Relaxed surfaces of MgFeGaO4 (Imma)

Miller indices refer to the conventional cell with roughly a = 6.0 Å, b = 6.0 Å, c = 8.5 Å. A slab's termination, or an adsorbate's site, needn't be the most stable one. Unless it was free, the lattice is the bulk crystal's, which may come from another functional.

A (110) slab (16 Fe, 16 Ga, 16 Mg and 64 O atoms), relaxed in RPBE:
112
Lattice="12.1283 0 0 0.0208 12.1283 0 0 0 22.8886" pbc="T T F"
O 2.867 5.772 7.584
O 8.942 11.836 7.584
O 5.957 3.751 7.859
Mg 4.738 5.335 7.889
O 12.032 9.815 7.859
Mg 10.813 11.399 7.889
O 0.3 3.14 8.04
O 6.375 9.204 8.04
O 8.865 2.943 8.127
O 2.812 9.007 8.127
O 2.452 0.039 8.174
Fe 7.921 1.28 8.19
O 2.809 2.851 8.233
O 8.527 6.104 8.174
Fe 1.867 7.344 8.19
O 8.883 8.915 8.233
O 6.407 0.085 8.317
Fe 1.423 1.637 8.3
Ga 1.584 4.509 8.283
O 0.353 6.15 8.317
Fe 7.497 7.701 8.3
Ga 7.659 10.573 8.283
O 12.015 0.675 8.393
Ga 7.641 4.367 8.356
O 5.961 6.739 8.393
Ga 1.587 10.431 8.356
Mg 10.693 2.912 9.083
Mg 4.639 8.976 9.083
Mg 4.606 2.926 9.178
Mg 10.681 8.991 9.178
O 4.529 4.88 10
O 10.603 10.945 10
Ga 6.126 0.038 10.249
Fe 3.015 0.052 10.181
O 10.649 4.663 10.216
Ga 0.073 6.102 10.249
Fe 9.09 6.116 10.181
O 4.595 10.728 10.216
O 7.691 1.372 10.287
O 1.613 4.691 10.268
O 7.524 4.726 10.294
O 1.637 7.436 10.287
O 1.471 10.79 10.294
O 7.688 10.755 10.268
Ga 12.084 0.101 10.447
O 1.472 1.405 10.418
O 4.567 1.352 10.406
Ga 6.031 6.165 10.447
O 10.641 7.416 10.406
O 7.546 7.469 10.418
O 10.589 1.468 10.625
O 4.535 7.532 10.625
Fe 3.045 6.037 10.716
Fe 9.12 12.101 10.716
Mg 7.624 3.047 11.419
Mg 1.571 9.111 11.419
Mg 1.547 3.089 11.478
Mg 7.621 9.153 11.478
Fe 10.614 4.554 12.153
Fe 4.561 10.618 12.153
O 12.09 6.036 12.257
O 6.036 12.1 12.257
Ga 4.654 1.502 12.44
O 5.917 3.04 12.438
Ga 10.728 7.566 12.44
O 11.992 9.104 12.438
O 11.965 0.032 12.48
O 5.911 6.096 12.48
Ga 10.633 1.565 12.619
O 3.194 2.956 12.624
O 9.255 3.097 12.598
O 11.981 3.169 12.617
O 3.188 6.021 12.641
Ga 4.579 7.629 12.619
O 9.269 9.02 12.624
O 3.202 9.161 12.598
O 5.927 9.233 12.617
O 9.263 12.085 12.641
O 9.399 6.031 12.754
O 3.346 12.095 12.754
Fe 4.645 4.534 12.915
Fe 10.72 10.598 12.915
Mg 1.41 0.024 13.698
Mg 7.484 6.088 13.698
Mg 7.463 0.06 13.798
Mg 1.41 6.124 13.798
O 5.181 1.411 14.445
O 11.256 7.476 14.445
O 10.705 1.835 14.553
Fe 6.179 2.937 14.585
Ga 2.831 3.047 14.557
Ga 9.028 3.084 14.578
Fe 11.879 3.343 14.639
O 4.651 7.899 14.553
Fe 0.125 9.001 14.585
Ga 2.974 9.148 14.578
Ga 8.906 9.111 14.557
Fe 5.825 9.407 14.639
O 7.425 4.313 14.654
O 1.371 10.378 14.654
O 7.695 1.78 14.826
O 4.512 3.968 14.81
O 1.401 4.281 14.761
O 1.641 7.844 14.826
O 10.586 10.032 14.81
O 7.475 10.345 14.761
Mg 3.819 0.178 14.998
O 2.219 1.353 15.023
Mg 9.894 6.242 14.998
O 8.294 7.417 15.023
O 10.336 4.366 15.232
O 4.282 10.431 15.232

A (110) slab with O added as an adsorbate (16 Fe, 16 Ga, 16 Mg and 65 O atoms, net moment 0.4 μB), relaxed in RPBE with the first 58 atoms held:
113
Lattice="12.1283 0 0 0.0208 12.1283 0 0 0 22.8886" pbc="T T F"
O 2.854 5.76 6.318
O 8.929 11.824 6.318
O 5.937 3.748 6.587
Mg 4.728 5.34 6.626
O 12.011 9.812 6.587
Mg 10.802 11.404 6.626
O 0.281 3.14 6.813
O 6.356 9.204 6.813
O 2.457 0.021 6.886
Fe 7.924 1.274 6.941
O 8.86 2.941 6.874
O 8.532 6.085 6.886
Fe 1.871 7.338 6.941
O 2.806 9.006 6.874
Fe 1.409 1.645 7.029
O 2.797 2.851 6.975
Ga 1.574 4.51 7.04
Fe 7.483 7.709 7.029
O 8.871 8.915 6.975
Ga 7.649 10.574 7.04
O 6.401 0.081 7.083
O 12.026 0.655 7.144
Ga 7.62 4.355 7.086
O 0.347 6.145 7.083
O 5.972 6.719 7.144
Ga 1.566 10.419 7.086
Mg 4.597 2.935 7.918
Mg 10.671 2.928 7.851
Mg 4.617 8.992 7.851
Mg 10.672 8.999 7.918
O 4.521 4.882 8.742
O 10.596 10.946 8.742
Fe 3.015 0.082 8.819
Fe 9.089 6.146 8.819
Ga 6.135 0.055 9.013
O 7.695 1.377 9.047
O 1.606 4.688 9.027
O 7.513 4.72 9.019
O 10.599 4.689 8.984
Ga 0.081 6.119 9.013
O 1.641 7.442 9.047
O 1.459 10.784 9.019
O 4.546 10.753 8.984
O 7.681 10.753 9.027
Ga 12.091 0.09 9.19
O 1.507 1.379 9.179
O 4.567 1.364 9.154
Ga 6.038 6.154 9.19
O 7.581 7.443 9.179
O 10.642 7.428 9.154
O 10.605 1.472 9.375
O 4.552 7.536 9.375
Fe 3.046 6.039 9.46
Fe 9.12 12.104 9.46
Mg 1.552 3.079 10.229
Mg 7.621 3.059 10.169
Mg 1.568 9.123 10.169
Mg 7.626 9.143 10.229
O 12.097 6.208 10.943
Fe 4.568 10.565 10.938
O 6.041 12.075 10.998
Fe 10.67 4.676 11.143
O 11.993 0.046 11.231
Ga 4.637 1.445 11.193
O 5.882 3.007 11.167
O 5.87 6.036 11.179
Ga 10.651 7.634 11.161
O 12.061 3.103 11.321
Ga 4.602 7.614 11.343
O 3.192 9.111 11.333
O 9.294 9.13 11.331
O 11.971 9.127 11.255
O 9.259 0.014 11.373
Ga 10.659 1.689 11.371
O 3.203 2.863 11.381
O 9.276 3.189 11.428
O 3.135 5.866 11.358
O 5.939 9.177 11.367
O 9.346 6.154 11.547
O 3.36 12.01 11.494
Fe 4.568 4.516 11.65
Fe 10.699 10.713 11.621
Mg 7.45 6.115 12.424
Mg 7.473 0.028 12.536
Mg 1.475 12.077 12.465
Mg 1.277 5.919 12.616
O 11.493 5.059 13.029
O 5.132 1.358 13.197
O 7.176 4.315 13.248
O 4.564 7.724 13.246
O 10.735 1.983 13.349
Fe 6.189 2.881 13.297
Ga 3.007 8.981 13.327
Ga 9.004 9.105 13.291
Ga 2.974 2.802 13.357
Fe 12.07 3.352 13.39
Fe 0.057 9.064 13.386
Fe 6.083 9.091 13.423
O 1.423 10.29 13.438
O 7.681 1.78 13.516
Ga 9.06 3.075 13.534
O 4.562 3.901 13.512
O 1.441 7.775 13.498
O 10.685 7.853 13.48
O 10.688 10.315 13.484
O 7.552 10.394 13.48
O 1.66 4.081 13.639
O 7.661 7.749 13.57
O 2.321 1.138 13.836
Mg 3.943 12.087 13.785
Mg 10.063 6.017 13.928
O 4.41 10.213 13.924
O 9.433 4.388 14.716

A (110) slab (16 Fe, 16 Ga, 16 Mg and 64 O atoms), relaxed in RPBE with the first 58 atoms held:
112
Lattice="12.1283 0 0 0.0208 12.1283 0 0 0 22.8886" pbc="T T F"
O 2.854 5.76 6.318
O 8.929 11.824 6.318
O 5.937 3.748 6.587
Mg 4.728 5.34 6.626
O 12.011 9.812 6.587
Mg 10.802 11.404 6.626
O 0.281 3.14 6.813
O 6.356 9.204 6.813
O 2.457 0.021 6.886
Fe 7.924 1.274 6.941
O 8.86 2.941 6.874
O 8.532 6.085 6.886
Fe 1.871 7.338 6.941
O 2.806 9.006 6.874
Fe 1.409 1.645 7.029
O 2.797 2.851 6.975
Ga 1.574 4.51 7.04
Fe 7.483 7.709 7.029
O 8.871 8.915 6.975
Ga 7.649 10.574 7.04
O 6.401 0.081 7.083
O 12.026 0.655 7.144
Ga 7.62 4.355 7.086
O 0.347 6.145 7.083
O 5.972 6.719 7.144
Ga 1.566 10.419 7.086
Mg 4.597 2.935 7.918
Mg 10.671 2.928 7.851
Mg 4.617 8.992 7.851
Mg 10.672 8.999 7.918
O 4.521 4.882 8.742
O 10.596 10.946 8.742
Fe 3.015 0.082 8.819
Fe 9.089 6.146 8.819
Ga 6.135 0.055 9.013
O 7.695 1.377 9.047
O 1.606 4.688 9.027
O 7.513 4.72 9.019
O 10.599 4.689 8.984
Ga 0.081 6.119 9.013
O 1.641 7.442 9.047
O 1.459 10.784 9.019
O 4.546 10.753 8.984
O 7.681 10.753 9.027
Ga 12.091 0.09 9.19
O 1.507 1.379 9.179
O 4.567 1.364 9.154
Ga 6.038 6.154 9.19
O 7.581 7.443 9.179
O 10.642 7.428 9.154
O 10.605 1.472 9.375
O 4.552 7.536 9.375
Fe 3.046 6.039 9.46
Fe 9.12 12.104 9.46
Mg 1.552 3.079 10.229
Mg 7.621 3.059 10.169
Mg 1.568 9.123 10.169
Mg 7.626 9.143 10.229
Fe 10.612 4.557 10.92
Fe 4.558 10.621 10.921
O 12.093 6.047 11.009
O 6.039 12.112 11.008
O 11.975 0.028 11.228
Ga 4.649 1.501 11.197
O 5.914 3.045 11.196
O 5.922 6.092 11.228
Ga 10.723 7.565 11.198
O 11.989 9.109 11.196
O 9.254 3.1 11.349
O 3.2 9.164 11.349
Ga 10.647 1.571 11.364
O 3.196 2.949 11.379
O 11.982 3.179 11.359
O 3.198 6.016 11.386
Ga 4.594 7.636 11.364
O 9.271 9.013 11.38
O 5.928 9.242 11.358
O 9.273 12.081 11.386
O 9.426 6.017 11.567
O 3.372 12.081 11.566
Fe 4.64 4.541 11.663
Fe 10.715 10.606 11.663
Mg 1.415 0.023 12.462
Mg 7.476 0.056 12.544
Mg 1.423 6.12 12.544
Mg 7.488 6.088 12.462
O 5.188 1.413 13.209
O 11.261 7.478 13.21
O 10.708 1.834 13.294
Fe 6.188 2.93 13.343
Ga 2.836 3.045 13.315
Ga 9.04 3.078 13.334
O 4.654 7.899 13.294
Fe 0.135 8.994 13.342
Ga 2.988 9.141 13.335
Ga 8.91 9.109 13.315
Fe 11.886 3.347 13.405
O 7.424 4.307 13.41
Fe 5.833 9.411 13.406
O 1.371 10.37 13.41
O 1.411 4.286 13.51
O 7.487 10.351 13.509
O 7.7 1.776 13.575
O 4.522 3.97 13.555
O 1.647 7.84 13.574
O 10.597 10.034 13.554
Mg 3.826 0.168 13.753
O 2.226 1.354 13.787
Mg 9.9 6.233 13.754
O 8.3 7.418 13.788
O 10.334 4.356 14.011
O 4.28 10.419 14.015
